Relaxed point defects in NbN (P63/mmc)

Each is one defect in a periodic cell, named by the atoms that it adds and removes. Nearby atoms may have rearranged, and its site needn't be the most stable one. Unless it was free, the lattice is the bulk crystal's, which may come from another functional.

One N vacancy (N31Nb32), relaxed in r2SCAN:
63
Lattice="7.4244 2.5719 -5.5804 -1.4849 7.7156 -5.5804 -1.4849 7.7156 5.5804" pbc="T T T"
Nb 4.453 6.005 -6.973
Nb 2.981 8.576 -6.982
Nb 5.942 8.578 -6.988
Nb 4.46 11.141 -6.986
N 2.97 5.144 -5.58
N 5.931 5.162 -5.579
N 1.505 7.717 -5.582
N 4.458 7.721 -5.58
N 2.979 10.288 -5.579
N 4.459 12.851 -5.579
Nb 4.464 4.281 -4.191
Nb 0.023 6.845 -4.213
Nb 2.974 6.859 -4.188
Nb 5.937 6.87 -4.179
Nb 1.48 9.426 -4.192
Nb 4.458 9.435 -4.173
Nb -1.486 9.457 -4.213
Nb 0.003 12.01 -4.188
Nb 2.977 11.998 -4.177
Nb 1.479 14.567 -4.188
Nb 4.456 14.58 -4.192
Nb 2.946 17.134 -4.213
N 1.48 2.583 -2.789
N 4.448 2.58 -2.787
N -0.005 5.132 -2.787
N 2.969 5.144 -2.795
N 5.929 5.145 -2.787
N -1.485 7.715 -2.825
N 1.493 7.726 -2.787
N 4.443 7.715 -2.789
N 0.012 10.289 -2.792
N 2.962 10.277 -2.793
N -1.474 12.858 -2.793
N 1.486 12.859 -2.785
N 4.46 12.871 -2.793
N 0.007 15.423 -2.793
N 2.975 15.421 -2.792
Nb 1.509 0.87 -1.367
Nb -0.001 3.423 -1.388
Nb 2.975 3.436 -1.393
Nb 1.478 6.005 -1.403
Nb 4.451 5.993 -1.393
Nb 5.941 8.546 -1.367
Nb -0.003 8.568 -1.408
Nb 2.974 8.577 -1.388
Nb -1.482 11.134 -1.401
Nb 1.481 11.145 -1.393
Nb 4.431 11.158 -1.367
Nb -0.01 13.722 -1.389
N 1.494 2.587 0
N 2.97 5.144 0
N -0.004 5.152 -0.001
N -1.485 7.716 0
N 1.476 7.715 -0.001
N 4.446 7.7 0
N -0.003 10.282 0
N 2.95 10.286 0.001
N -1.477 12.841 -0.001
Nb -0.006 6.862 1.405
Nb -1.488 9.425 1.408
Nb 1.474 9.427 1.401
Nb 0.002 11.998 1.393
N -1.485 7.716 2.825
